Relaxed structures from a DFT study of these cases:
- trimethylindium adsorbed on a full inhibitor layer of butanethiol (bound by BuSH → C4H9S* + ½ H2; 5.9 per nm²) on bare Mo(110)
- the reaction InMe3 → InMe2* + Me* (InMe3 = trimethylindium) at a full inhibitor layer of butanethiol (bound by BuSH → C4H9S* + ½ H2; 5.9 per nm²) on bare Mo(110)
- the reaction [C4H9S]* + InMe3 → Me* + [C4H9S]InMe2 (InMe3 = trimethylindium) at a full inhibitor layer of butanethiol (bound by BuSH → C4H9S* + ½ H2; 5.9 per nm²) on bare Mo(110)
- trimethylindium adsorbed on a full inhibitor layer of butanethiol (bound by BuSH → C4H9S* + ½ H2; 5.9 per nm²), less one molecule per cell, on bare Mo(110)
- the reaction [C4H9S]* + InMe3 → Me* + [C4H9S]InMe2* (InMe3 = trimethylindium) at a full inhibitor layer of butanethiol (bound by BuSH → C4H9S* + ½ H2; 5.9 per nm²), less one molecule per cell, on bare Mo(110)
- the reaction InMe3 → InMe2* + Me* (InMe3 = trimethylindium) at a full inhibitor layer of butanethiol (bound by BuSH → C4H9S* + ½ H2; 5.9 per nm²), less one molecule per cell, on bare Mo(110)

They can include metastable forms and reference structures, such as a clean host or a free molecule. Learned potentials proposed many of the starting structures, and made any amorphous part.

A slab (C39H90InMo88S9), relaxed in r2SCAN+rVV10 with the first 44 atoms held:
227
Lattice="12.9631 0 0 -6.1003 11.8623 0 0 0 32.5" pbc="T T F"
Mo 6.482 0 6
Mo 9.15 0.539 6
Mo 11.819 1.078 6
Mo 1.525 1.618 6
Mo 4.194 2.157 6
Mo 6.863 2.696 6
Mo 9.532 3.235 6
Mo -0.762 3.774 6
Mo 1.906 4.314 6
Mo 4.575 4.853 6
Mo 7.244 5.392 6
Mo -3.05 5.931 6
Mo -0.381 6.47 6
Mo 2.288 7.01 6
Mo 4.957 7.549 6
Mo 7.625 8.088 6
Mo -2.669 8.627 6
Mo 0 9.166 6
Mo 2.669 9.706 6
Mo 5.338 10.245 6
Mo -4.957 10.784 6
Mo -2.288 11.323 6
Mo 0 0 8.223
Mo 2.669 0.539 8.223
Mo 5.338 1.078 8.223
Mo 8.007 1.618 8.223
Mo 10.676 2.157 8.223
Mo 0.381 2.696 8.223
Mo 3.05 3.235 8.223
Mo 5.719 3.774 8.223
Mo 8.388 4.314 8.223
Mo -1.906 4.853 8.223
Mo 0.763 5.392 8.223
Mo 3.431 5.931 8.223
Mo 6.1 6.47 8.223
Mo 8.769 7.01 8.223
Mo -1.525 7.549 8.223
Mo 1.144 8.088 8.223
Mo 3.813 8.627 8.223
Mo 6.482 9.166 8.223
Mo -3.813 9.706 8.223
Mo -1.144 10.245 8.223
Mo 1.525 10.784 8.223
Mo 4.194 11.323 8.223
Mo 11.801 1.1 10.437
Mo 1.552 1.613 10.426
Mo 6.871 2.691 10.441
Mo 9.529 3.255 10.448
Mo 4.523 4.856 10.443
Mo 7.261 5.38 10.431
Mo 9.882 5.947 10.423
Mo -0.383 6.444 10.407
Mo 4.968 7.547 10.42
Mo -2.685 8.632 10.437
Mo 2.668 9.729 10.424
Mo -5 10.778 10.449
Mo 9.181 0.552 10.46
Mo 4.211 2.131 10.459
Mo -0.763 3.796 10.455
Mo 1.918 4.332 10.51
Mo 2.276 7.004 10.519
Mo 7.618 8.127 10.455
Mo -0.007 9.148 10.461
Mo 5.321 10.234 10.505
Mo -2.293 11.304 10.468
Mo 0.392 11.857 10.453
Mo 2.653 0.522 12.544
Mo 8.015 1.634 12.549
Mo 0.392 2.575 12.546
Mo 5.743 3.777 12.527
Mo 6.153 6.435 12.521
Mo -1.928 4.85 12.567
Mo 8.79 6.932 12.601
Mo -1.528 7.53 12.573
Mo 1.067 8.025 12.575
Mo -1.094 10.309 12.621
Mo 1.524 10.788 12.579
Mo -6.06 11.833 12.614
Mo 5.343 1.11 12.722
Mo 10.712 2.149 12.676
Mo 3.556 6.048 12.729
Mo 3.735 8.732 12.686
Mo 6.439 9.086 12.728
Mo -3.795 9.647 12.743
Mo 4.178 11.372 12.724
Mo 3.059 3.242 12.785
Mo 8.345 4.313 12.782
Mo 0.731 5.381 12.824
S -0.61 3.902 14.322
S 6.879 2.856 14.408
S 2.437 4.869 14.446
S 4.991 7.48 14.385
S -2.224 8.922 14.418
C 3.25 10.204 14.441
S 3.634 1.508 14.503
S 7.496 10.397 14.474
S 9.248 5.685 14.634
H 2.878 9.165 14.59
H 2.377 10.872 14.661
S 10.871 0.929 14.756
In 0.331 9.791 15.052
H 3.938 10.396 15.26
H 1.531 7.288 15.513
H 8.616 0.887 15.731
H -3.39 11.59 15.82
H 1.722 1.197 15.887
C 2.74 0.808 15.984
H 5.173 2.622 15.998
H 10.737 3.964 16.007
H 5.807 4.265 15.987
C 9.605 1.14 16.112
C 6.087 3.212 16.067
C -1.146 4.072 16.084
H 7.329 5.311 16.077
H 7.893 6.973 16.143
H -0.103 7.287 16.134
C 0.803 7.89 16.055
H 5.778 10.624 16.076
H 6.334 0.428 16.164
H 2.155 3.375 16.207
C 2.62 4.36 16.208
C 8.216 5.93 16.168
H -2.288 7.387 16.176
H 3.445 7.918 16.163
C 4.535 7.867 16.172
H -3.722 8.419 16.196
C -2.635 8.419 16.17
C 6.857 10.712 16.19
H 9.596 2.212 16.328
H 3.694 4.219 16.332
H -0.939 5.115 16.338
H 4.917 8.875 16.331
H -5.9 11.77 16.357
C 0.464 11.327 16.611
H -0.795 2.081 16.785
H 1.504 11.314 16.934
C -0.577 3.106 17.099
H 0.969 5.383 17.133
H 4.645 5.939 17.143
H 1.181 8.112 17.059
H -0.949 9.297 17.149
H 0.507 3.189 17.163
H 7.128 8.823 17.203
H 3.737 11.131 17.16
C 3.379 1.177 17.306
C 6.831 2.893 17.342
C 2.038 5.236 17.293
H 2.478 6.23 17.26
H 6.102 6.897 17.298
C 5.014 6.958 17.286
C -2.021 9.209 17.297
C 7.374 9.881 17.342
H -2.409 10.232 17.318
C 9.988 0.339 17.355
H 4.381 0.743 17.369
H 7.06 1.83 17.365
H 3.506 2.258 17.354
H 7.783 3.421 17.389
H 9.273 4.542 17.413
C 9.02 5.605 17.415
H -2.982 6.123 17.392
H -4.501 9.948 17.398
H 11.06 0.457 17.539
H -0.165 11.158 17.484
H 1.545 1.175 18.42
H 10.673 3.284 18.364
H 8.16 0.629 18.459
C 2.548 0.744 18.509
H 5.02 2.733 18.48
C -1.207 3.401 18.46
H 5.743 4.316 18.538
H -3.687 11.522 18.489
C 9.233 0.701 18.634
C 5.977 3.247 18.559
H -1.751 7.541 18.601
C 4.51 7.532 18.617
H 3.417 7.602 18.58
C -2.218 8.531 18.649
H 5.68 10.294 18.597
C 6.766 10.399 18.646
H 1.877 3.595 18.674
H -1.05 4.458 18.704
C 2.28 4.612 18.665
C 8.306 5.945 18.715
H 8.039 7.007 18.706
H 4.862 8.563 18.695
H 6.95 11.474 18.71
H 3.357 4.501 18.821
H 7.363 5.4 18.759
H -3.281 8.363 18.844
H 9.428 1.745 18.897
H 12.113 1.47 19.373
C -0.715 2.528 19.604
H -0.527 9.483 19.614
H 3.268 10.613 19.569
H 0.582 5.499 19.682
C 3.165 1.146 19.843
H 0.344 2.691 19.815
C 1.664 5.413 19.805
H 2.07 6.425 19.844
C -1.596 9.327 19.787
C 3.489 11.658 19.807
H 4.183 0.76 19.937
H 3.218 2.231 19.948
C 6.617 2.877 19.889
H 4.557 5.752 19.879
C 4.934 6.775 19.87
H 7.144 8.646 19.873
C 7.301 9.726 19.9
H -2.06 10.312 19.878
H 6.75 1.795 19.967
H 7.6 3.337 20.005
H 9.418 4.578 19.983
C 9.132 5.633 19.957
H -2.911 6.218 19.982
H 6.02 6.723 19.957
H -4.59 9.902 20.017
H 4.548 11.722 20.066
H -1.27 2.737 20.522
H 9.015 0.061 20.698
H 2.581 0.758 20.681
H 5.997 3.198 20.73
H -1.711 8.815 20.745
H 1.853 4.941 20.772
H 4.554 7.273 20.764
H 6.803 10.109 20.794
H 8.573 5.847 20.871

A slab (C36H81Mo88S9), relaxed in r2SCAN+rVV10 with the first 44 atoms held:
214
Lattice="12.9631 0 0 -6.1003 11.8623 0 0 0 27.5" pbc="T T F"
Mo 6.482 0 6
Mo 9.15 0.539 6
Mo 11.819 1.078 6
Mo 1.525 1.618 6
Mo 4.194 2.157 6
Mo 6.863 2.696 6
Mo 9.532 3.235 6
Mo -0.762 3.774 6
Mo 1.906 4.314 6
Mo 4.575 4.853 6
Mo 7.244 5.392 6
Mo -3.05 5.931 6
Mo -0.381 6.47 6
Mo 2.288 7.01 6
Mo 4.957 7.549 6
Mo 7.625 8.088 6
Mo -2.669 8.627 6
Mo 0 9.166 6
Mo 2.669 9.706 6
Mo 5.338 10.245 6
Mo -4.957 10.784 6
Mo -2.288 11.323 6
Mo 0 0 8.223
Mo 2.669 0.539 8.223
Mo 5.338 1.078 8.223
Mo 8.007 1.618 8.223
Mo 10.676 2.157 8.223
Mo 0.381 2.696 8.223
Mo 3.05 3.235 8.223
Mo 5.719 3.774 8.223
Mo 8.388 4.314 8.223
Mo -1.906 4.853 8.223
Mo 0.763 5.392 8.223
Mo 3.431 5.931 8.223
Mo 6.1 6.47 8.223
Mo 8.769 7.01 8.223
Mo -1.525 7.549 8.223
Mo 1.144 8.088 8.223
Mo 3.813 8.627 8.223
Mo 6.482 9.166 8.223
Mo -3.813 9.706 8.223
Mo -1.144 10.245 8.223
Mo 1.525 10.784 8.223
Mo 4.194 11.323 8.223
Mo 6.492 0.002 10.437
Mo 9.171 0.553 10.444
Mo 4.522 4.862 10.44
Mo 7.261 5.385 10.437
Mo 9.897 5.933 10.439
Mo -0.396 6.458 10.399
Mo 4.958 7.552 10.431
Mo 2.648 9.732 10.388
Mo 11.807 1.088 10.453
Mo 1.545 1.625 10.461
Mo 4.215 2.134 10.459
Mo 6.876 2.7 10.456
Mo 9.539 3.249 10.494
Mo -0.772 3.771 10.481
Mo 1.914 4.324 10.469
Mo 2.278 7.019 10.478
Mo 7.622 8.127 10.452
Mo -2.672 8.627 10.458
Mo -0.004 9.152 10.458
Mo 5.344 10.233 10.458
Mo -4.979 10.771 10.458
Mo -2.286 11.307 10.486
Mo 5.729 3.798 12.524
Mo 6.129 6.452 12.538
Mo 2.661 0.52 12.579
Mo 7.995 1.613 12.559
Mo 0.368 2.607 12.603
Mo -1.856 4.826 12.634
Mo 0.804 5.443 12.598
Mo 8.788 6.953 12.573
Mo -1.497 7.5 12.608
Mo 1.137 8.101 12.561
Mo 3.776 8.666 12.567
Mo -1.03 10.338 12.623
Mo 1.525 10.779 12.568
Mo 4.122 11.285 12.595
Mo -6.037 11.823 12.601
Mo 5.358 1.093 12.732
Mo 6.431 9.111 12.739
Mo 10.685 2.096 12.759
Mo 3.051 3.225 12.803
Mo 8.348 4.341 12.816
Mo 3.499 6.017 12.765
Mo -3.769 9.637 12.79
S 6.91 2.961 14.407
S 2.211 4.806 14.408
S 4.883 7.57 14.366
S -2.007 9.046 14.371
S 3.68 1.558 14.53
S -1.065 3.437 14.458
S 7.503 10.423 14.49
S 9.301 5.821 14.624
S 10.419 0.525 14.71
H 8.064 0.214 15.324
H 1.696 1.358 15.824
C 8.974 0.508 15.857
H 5.132 3.344 15.925
H 7.261 6.22 15.887
C 2.71 0.99 16.012
H 10.078 3.409 15.983
C 6.207 3.498 16.049
H 8.41 7.54 16.01
H 3.268 8.118 16.001
H 5.738 10.709 16.011
H -3.409 11.759 15.963
H 6.396 4.571 16.077
C 8.31 6.454 16.069
C 4.343 7.957 16.111
H 8.849 1.538 16.194
C -1.814 3.543 16.155
C 1.928 4.629 16.213
H 0.184 5.869 16.199
C -2.196 8.929 16.2
C 6.814 10.745 16.186
H 1.393 3.68 16.307
H 4.809 8.916 16.34
H -1.655 4.583 16.446
H -2.1 7.863 16.423
H -3.232 9.223 16.369
H -5.898 11.789 16.381
H 1.652 6.721 16.617
H -1.2 10.787 16.644
H 2.903 4.533 16.695
H 3.115 10.409 16.696
C 1.116 5.778 16.771
H 11.517 1.564 16.909
H 4.262 5.946 16.862
H -0.244 9.36 17.01
C -1.26 9.768 17.046
C 3.175 11.451 17.03
H 6.978 8.821 17.148
H 6.485 1.732 17.231
C -1.296 2.602 17.218
H 3.433 2.579 17.25
H 5.745 6.791 17.245
C 4.662 6.919 17.163
C 3.272 1.5 17.322
C 6.736 2.796 17.276
H 7.829 2.854 17.299
H -3.015 5.944 17.347
C 7.237 9.866 17.34
H -0.217 2.737 17.351
C 8.852 5.909 17.378
H 4.208 11.616 17.355
H 4.257 1.056 17.507
H 8.597 4.849 17.476
H -4.642 9.903 17.473
H 1.219 11.513 17.926
C 2.259 11.673 18.226
H 1.344 1.6 18.261
C 0.82 5.579 18.255
H -0.988 6.76 18.292
H 9.87 2.756 18.383
H 0.313 4.618 18.396
H 3.005 7.472 18.413
H 8.431 0.857 18.536
C 2.345 1.224 18.503
C 10.948 2.878 18.54
H 5.09 3.402 18.522
C 4.088 7.337 18.517
H 8.714 7.719 18.516
C -1.799 9.788 18.479
H -2.793 10.244 18.461
H 5.482 10.276 18.509
H 2.233 0.144 18.64
C 6.184 3.425 18.551
H 6.461 4.484 18.568
H 7.296 6.706 18.637
C 8.39 6.677 18.608
C 6.567 10.359 18.623
H 0.46 7.667 18.721
H 6.775 11.429 18.729
H -1.875 3.93 18.815
H 1.762 5.509 18.81
C -0.036 6.698 18.826
H 4.486 8.321 18.783
H -1.952 8.758 18.821
H 2.455 9.722 19.163
H -0.744 11.555 19.159
H 11.207 0.931 19.449
H 4.009 5.352 19.397
C 2.603 10.777 19.408
C -0.924 10.525 19.477
C 4.373 6.353 19.643
H 0.046 10.038 19.581
C 11.399 1.98 19.682
H 2.873 2.953 19.697
H 3.649 10.901 19.701
H 6.381 1.693 19.847
C 2.831 1.864 19.796
C 6.675 2.746 19.822
H 5.445 6.267 19.839
H -0.492 2.088 19.869
H 7.766 2.779 19.891
H -2.951 6.089 19.918
C 8.919 6.088 19.907
H -0.255 6.546 19.886
H 6.739 8.574 19.853
C 7.008 9.632 19.885
H 8.592 5.052 20.03
H -4.871 9.692 20.018
H 3.834 1.517 20.056
H 1.99 11.009 20.282
H -1.391 10.557 20.464
H 2.17 1.632 20.633
H 10.873 2.218 20.609
H 3.891 6.667 20.571
H 6.269 3.229 20.714
H 8.574 6.654 20.775
H 6.539 10.068 20.77

A slab (C39H90InMo88S9), relaxed in r2SCAN+rVV10 with the first 44 atoms held:
227
Lattice="12.9631 0 0 -6.1003 11.8623 0 0 0 32.5" pbc="T T F"
Mo 6.482 0 6
Mo 9.15 0.539 6
Mo 11.819 1.078 6
Mo 1.525 1.618 6
Mo 4.194 2.157 6
Mo 6.863 2.696 6
Mo 9.532 3.235 6
Mo -0.762 3.774 6
Mo 1.906 4.314 6
Mo 4.575 4.853 6
Mo 7.244 5.392 6
Mo -3.05 5.931 6
Mo -0.381 6.47 6
Mo 2.288 7.01 6
Mo 4.957 7.549 6
Mo 7.625 8.088 6
Mo -2.669 8.627 6
Mo 0 9.166 6
Mo 2.669 9.706 6
Mo 5.338 10.245 6
Mo -4.957 10.784 6
Mo -2.288 11.323 6
Mo 0 0 8.223
Mo 2.669 0.539 8.223
Mo 5.338 1.078 8.223
Mo 8.007 1.618 8.223
Mo 10.676 2.157 8.223
Mo 0.381 2.696 8.223
Mo 3.05 3.235 8.223
Mo 5.719 3.774 8.223
Mo 8.388 4.314 8.223
Mo -1.906 4.853 8.223
Mo 0.763 5.392 8.223
Mo 3.431 5.931 8.223
Mo 6.1 6.47 8.223
Mo 8.769 7.01 8.223
Mo -1.525 7.549 8.223
Mo 1.144 8.088 8.223
Mo 3.813 8.627 8.223
Mo 6.482 9.166 8.223
Mo -3.813 9.706 8.223
Mo -1.144 10.245 8.223
Mo 1.525 10.784 8.223
Mo 4.194 11.323 8.223
Mo 6.495 0.02 10.443
Mo 11.798 1.09 10.441
Mo -0.761 3.78 10.44
Mo 1.916 4.333 10.421
Mo 9.904 5.941 10.411
Mo -0.397 6.489 10.428
Mo 7.605 8.114 10.388
Mo -2.646 8.613 10.424
Mo -0.02 9.145 10.428
Mo 2.668 9.688 10.435
Mo -4.945 10.786 10.424
Mo -2.296 11.344 10.423
Mo 9.165 0.531 10.457
Mo 1.542 1.619 10.497
Mo 4.199 2.148 10.475
Mo 6.872 2.721 10.489
Mo 9.516 3.23 10.514
Mo 4.558 4.863 10.496
Mo 7.245 5.386 10.493
Mo 2.28 7.015 10.462
Mo 4.965 7.533 10.498
Mo 5.351 10.265 10.479
Mo 0.819 5.41 12.535
Mo 8.786 7.024 12.533
Mo -3.78 9.67 12.497
Mo 1.441 10.765 12.517
Mo 5.261 1.003 12.59
Mo 0.433 2.707 12.585
Mo 5.821 3.75 12.622
Mo -1.784 4.844 12.588
Mo 1.203 8.042 12.621
Mo 3.746 8.676 12.608
Mo -1.099 10.209 12.582
Mo 12.887 0.072 12.66
Mo 10.702 2.157 12.681
Mo 6.156 6.557 12.696
Mo -1.558 7.518 12.713
Mo 6.545 9.151 12.681
Mo 4.171 11.296 12.672
Mo 2.588 0.449 12.751
Mo 8.042 1.585 12.787
Mo 3.067 3.17 12.775
Mo 8.485 4.443 12.759
Mo 3.536 5.81 12.797
C 11.321 0.471 14.395
S 7.289 3.141 14.434
S -1.092 3.452 14.417
S -4.924 10.664 14.35
S 3.82 1.616 14.5
S 1.994 4.73 14.469
S 9.685 6.054 14.512
S 2.312 11.738 14.508
H 12.361 0.783 14.627
H 1.594 7.769 14.634
C 2.638 8.175 14.552
S -0.657 8.917 14.554
H 10.718 1.369 14.668
S 5.195 5.608 14.757
H 3.186 7.36 15.02
In 5.229 9.201 14.997
H 2.608 9.03 15.236
H 4.922 11.64 15.186
H 9.982 3.364 15.873
H 8.407 7.53 15.939
H 1.222 10.166 15.914
H 0.357 11.689 15.943
H 7.788 5.872 15.957
H -2.606 8.58 15.965
C 1.354 11.244 16.018
H 6.406 1.776 16.12
C 6.702 2.824 16.15
C 11.052 3.421 16.078
H 2.001 6.426 16.137
C 8.689 6.48 16.061
C -1.656 9.098 16.102
C -5.121 11.235 16.132
H 1.626 0.247 16.182
C 3.316 2.117 16.228
H 2.227 2.21 16.18
H 5.802 3.436 16.213
C 2.107 5.345 16.213
H -1.852 10.172 16.18
H 6.812 11.58 16.2
H 3.73 3.12 16.342
C 5.185 6.553 16.398
H 6.06 7.206 16.382
H -1.699 4.417 16.467
H 3.128 5.124 16.505
H 4.285 7.167 16.458
H 11.027 1.408 16.87
H -0.364 2.183 16.945
H 0.114 5.123 16.998
C 11.523 2.364 17.063
H 7.552 9.332 17.087
C 4.845 9.641 17.108
H 3.177 11.411 17.106
H 8.564 2.566 17.205
H 0.163 8.973 17.22
C -4.838 10.251 17.245
H 3.354 0.215 17.261
H 4.859 1.098 17.331
C 7.622 3.107 17.316
H 1.156 3.739 17.324
H 7.886 4.166 17.343
C 1.136 4.831 17.257
H -2.576 6.755 17.348
H -0.77 7.504 17.25
C -0.86 8.596 17.294
H -3.785 9.967 17.259
H 4.975 10.698 17.335
C 2.117 11.595 17.28
C 3.772 1.221 17.361
H 9.686 5.161 17.431
C 9.434 6.22 17.355
H 3.825 9.345 17.36
H 8.134 0.795 17.49
H 4.533 4.865 17.603
C 5.263 5.682 17.639
H 6.238 5.199 17.68
H 5.53 9.067 17.728
H 1.761 9.729 18.267
C 11.227 2.822 18.488
H 1.493 6.535 18.522
H 8.355 7.668 18.528
C 1.672 10.796 18.497
H 6.699 11.248 18.5
H 6.683 1.644 18.585
C 6.925 2.71 18.621
H 10.158 3.032 18.575
C 1.545 5.442 18.602
H 7.699 6.054 18.605
C 8.637 6.613 18.594
C -1.459 9.032 18.626
H -1.527 10.127 18.638
C -5.232 10.899 18.575
C 3.369 1.821 18.708
H 2.278 1.938 18.737
H 5.963 3.227 18.675
H -1.235 3.777 18.654
H -2.49 8.672 18.689
H 0.607 10.977 18.687
H -4.625 11.799 18.713
H 3.773 2.838 18.778
H 2.599 5.204 18.774
H 4.066 7.002 18.843
C 5.034 6.495 18.913
H 5.783 7.291 18.972
H 11.128 0.87 19.427
H -0.248 1.63 19.519
C 11.641 1.826 19.558
H 3.541 10.857 19.58
H -0.308 5.26 19.732
H 7.187 9.149 19.738
C 2.488 11.102 19.744
C 0.744 4.98 19.81
H -0.587 7.461 19.838
C -0.669 8.55 19.835
H 0.345 8.95 19.832
C -5.102 10.007 19.801
H 4.924 0.895 19.902
C 3.836 0.999 19.901
H 8.66 2.442 19.906
C 7.724 3.003 19.882
H 0.791 3.894 19.924
H 9.741 5.321 19.942
C 9.384 6.353 19.896
H -4.086 9.623 19.921
H -2.69 11.855 19.879
H 8.527 0.296 20.011
H 7.977 4.061 19.953
H -2.709 6.999 19.995
H 4.365 4.837 20.153
C 5.093 5.654 20.181
H 6.08 5.206 20.312
H 11.405 2.196 20.56
H 2.141 10.523 20.603
H 1.135 5.429 20.726
H -5.358 10.56 20.708
H 3.544 1.463 20.845
H 7.155 2.736 20.776
H 8.743 6.525 20.765
H -1.145 8.851 20.771
H 4.881 6.256 21.066

A slab (C33H75Mo88S8), relaxed in r2SCAN+rVV10 with the first 44 atoms held:
204
Lattice="12.9631 0 0 -6.1003 11.8623 0 0 0 32.5" pbc="T T F"
Mo 6.482 0 6
Mo 9.15 0.539 6
Mo 11.819 1.078 6
Mo 1.525 1.618 6
Mo 4.194 2.157 6
Mo 6.863 2.696 6
Mo 9.532 3.235 6
Mo -0.762 3.774 6
Mo 1.906 4.314 6
Mo 4.575 4.853 6
Mo 7.244 5.392 6
Mo -3.05 5.931 6
Mo -0.381 6.47 6
Mo 2.288 7.01 6
Mo 4.957 7.549 6
Mo 7.625 8.088 6
Mo -2.669 8.627 6
Mo 0 9.166 6
Mo 2.669 9.706 6
Mo 5.338 10.245 6
Mo -4.957 10.784 6
Mo -2.288 11.323 6
Mo 0 0 8.223
Mo 2.669 0.539 8.223
Mo 5.338 1.078 8.223
Mo 8.007 1.618 8.223
Mo 10.676 2.157 8.223
Mo 0.381 2.696 8.223
Mo 3.05 3.235 8.223
Mo 5.719 3.774 8.223
Mo 8.388 4.314 8.223
Mo -1.906 4.853 8.223
Mo 0.763 5.392 8.223
Mo 3.431 5.931 8.223
Mo 6.1 6.47 8.223
Mo 8.769 7.01 8.223
Mo -1.525 7.549 8.223
Mo 1.144 8.088 8.223
Mo 3.813 8.627 8.223
Mo 6.482 9.166 8.223
Mo -3.813 9.706 8.223
Mo -1.144 10.245 8.223
Mo 1.525 10.784 8.223
Mo 4.194 11.323 8.223
Mo 9.154 0.509 10.449
Mo 4.223 2.15 10.441
Mo 1.904 4.326 10.447
Mo -3.046 5.946 10.439
Mo 2.274 6.984 10.43
Mo 7.594 8.105 10.377
Mo 5.34 10.247 10.429
Mo -4.951 10.786 10.444
Mo -2.282 11.344 10.407
Mo 6.519 0.002 10.483
Mo 11.828 1.067 10.463
Mo 1.553 1.638 10.455
Mo 6.875 2.713 10.455
Mo 9.526 3.235 10.517
Mo -0.758 3.771 10.464
Mo 4.549 4.861 10.477
Mo 7.254 5.394 10.464
Mo -0.416 6.486 10.468
Mo 4.941 7.532 10.463
Mo -2.67 8.64 10.463
Mo -0.012 9.15 10.461
Mo 2.676 9.689 10.478
Mo 8.726 7.084 12.526
Mo 3.767 8.593 12.539
Mo -3.799 9.726 12.544
Mo 2.64 0.467 12.589
Mo 5.315 1.048 12.602
Mo 10.633 2.078 12.6
Mo 0.388 2.632 12.635
Mo 5.807 3.77 12.554
Mo 0.793 5.419 12.569
Mo 6.104 6.581 12.634
Mo 1.172 8.068 12.61
Mo 6.458 9.196 12.587
Mo -1.144 10.228 12.591
Mo 1.523 10.765 12.65
Mo -6.075 11.856 12.598
Mo 8.436 4.444 12.71
Mo -1.786 4.776 12.729
Mo 4.237 11.281 12.696
Mo 7.993 1.609 12.803
Mo 3.059 3.199 12.769
Mo 3.505 5.895 12.785
Mo -1.558 7.516 12.786
S 3.742 1.548 14.425
S -1.21 3.113 14.435
S 2.087 4.683 14.442
S -3.088 6.201 14.386
S -0.283 8.906 14.403
C 6.122 10.746 14.429
S 8.748 0.049 14.527
S 7.154 3.207 14.455
H 6.479 9.72 14.715
S 4.999 6.229 14.778
H 5.155 10.883 14.935
H 6.846 11.427 14.924
H 4.726 8.618 15.181
C 4.465 7.714 15.739
H 3.372 7.679 15.799
H -3.34 11.068 15.802
H 0.64 11.567 15.782
H 1.901 1.593 15.89
H 5.309 3.317 15.904
H 8.125 6.452 15.968
H 1.801 10.244 16.029
C 1.685 11.33 16.007
C 2.943 1.322 16.074
C 6.333 3 16.112
H 10.012 3.029 16.052
C 9.189 6.686 16.056
H -3.668 7.774 16.08
C 11.099 2.97 16.157
C 2.472 4.832 16.248
C -0.714 8.871 16.211
H 6.327 1.924 16.308
H -1.754 8.543 16.258
H 11.082 0.838 16.444
H 3.456 4.369 16.351
H 2.588 5.9 16.44
H -0.669 9.911 16.538
C -3.044 11.77 16.594
H -1.504 3.864 16.667
H 0.159 6.969 16.691
H -0.349 1.602 16.83
H 3.395 2.041 16.763
H 1.107 3.256 16.823
H -1.999 11.546 16.836
C 11.527 1.726 16.904
H 1.237 8.331 16.924
H 6.971 4.848 16.983
H 6.186 7.708 17.024
C 0.197 8.004 17.05
H 9.666 4.92 17.14
C 5.093 7.705 17.12
H 8.278 1.207 17.158
C 1.459 4.22 17.198
C 9.847 5.992 17.223
H -2.029 6.13 17.175
C 8.265 0.119 17.286
C 6.898 3.794 17.269
H 0.573 4.862 17.267
H 7.907 3.452 17.528
H 5.021 9.81 17.522
H 3.198 11.68 17.481
H 4.831 6.764 17.624
H -4.246 9.452 17.607
H -4.954 11.826 17.554
C -3.923 11.575 17.824
C 4.655 8.884 17.981
H 3.559 8.952 17.973
H 4.974 4.016 18.171
H 6.347 0.002 18.254
C 11.122 1.843 18.373
H 10.034 1.954 18.438
C -3.875 10.153 18.359
H 2.927 3.337 18.487
C 5.962 3.652 18.47
C -0.193 8.086 18.525
C 1.291 11.612 18.48
H 2.476 0.423 18.607
C 2.09 4.037 18.579
H 8.235 6.371 18.59
C 9.325 6.467 18.575
H -2.851 9.861 18.61
H 1.321 10.525 18.615
H 5.836 2.586 18.702
H -3.426 7.532 18.705
H -1.194 7.667 18.655
H -1.423 2.769 18.78
H -0.273 9.14 18.811
H 2.534 4.987 18.902
H 5.03 11.593 18.853
H 12.652 0.54 19.195
C 11.566 0.661 19.22
H 0.839 6.314 19.21
H 1.797 7.787 19.334
H -4.488 10.035 19.255
H 0.755 2.53 19.365
C 0.788 7.378 19.444
H 6.248 8.708 19.438
C 5.157 8.763 19.413
H 6.45 5.478 19.529
C 1.127 3.52 19.635
H 9.728 4.603 19.606
H 7.807 1.524 19.657
H 0.262 4.178 19.749
C 6.415 4.402 19.713
C 9.932 5.67 19.723
C 7.824 0.436 19.768
H -1.944 5.792 19.751
H 4.77 7.853 19.88
H 8.842 0.149 20.039
H 7.411 4.086 20.03
H 4.851 9.609 20.032
H 11.27 0.782 20.265
H 5.73 4.231 20.546
H 0.5 7.475 20.493
H 7.169 0.176 20.601
H 1.613 3.439 20.61
H 9.535 5.986 20.689

A molecule (C6H15InS), relaxed in r2SCAN+rVV10:
23
C6H15InS
C 3.319 -0.196 0.903
C 2.352 0.768 0.23
C 1.008 0.833 0.941
C 0.006 1.777 0.293
S -0.498 1.298 -1.408
H 3.507 0.09 1.94
H 2.915 -1.211 0.911
H 4.279 -0.226 0.386
H 2.191 0.474 -0.81
H 2.788 1.773 0.202
H 0.573 -0.172 0.998
H 1.162 1.16 1.978
H 0.441 2.774 0.191
H -0.886 1.877 0.912
In -1.999 -0.536 -0.99
C -2.345 -1.026 1.083
H -3.391 -1.285 1.244
H -2.074 -0.194 1.731
H -1.733 -1.888 1.353
C -2.799 -1.417 -2.784
H -3.211 -2.406 -2.592
H -3.591 -0.777 -3.174
H -2.016 -1.49 -3.538
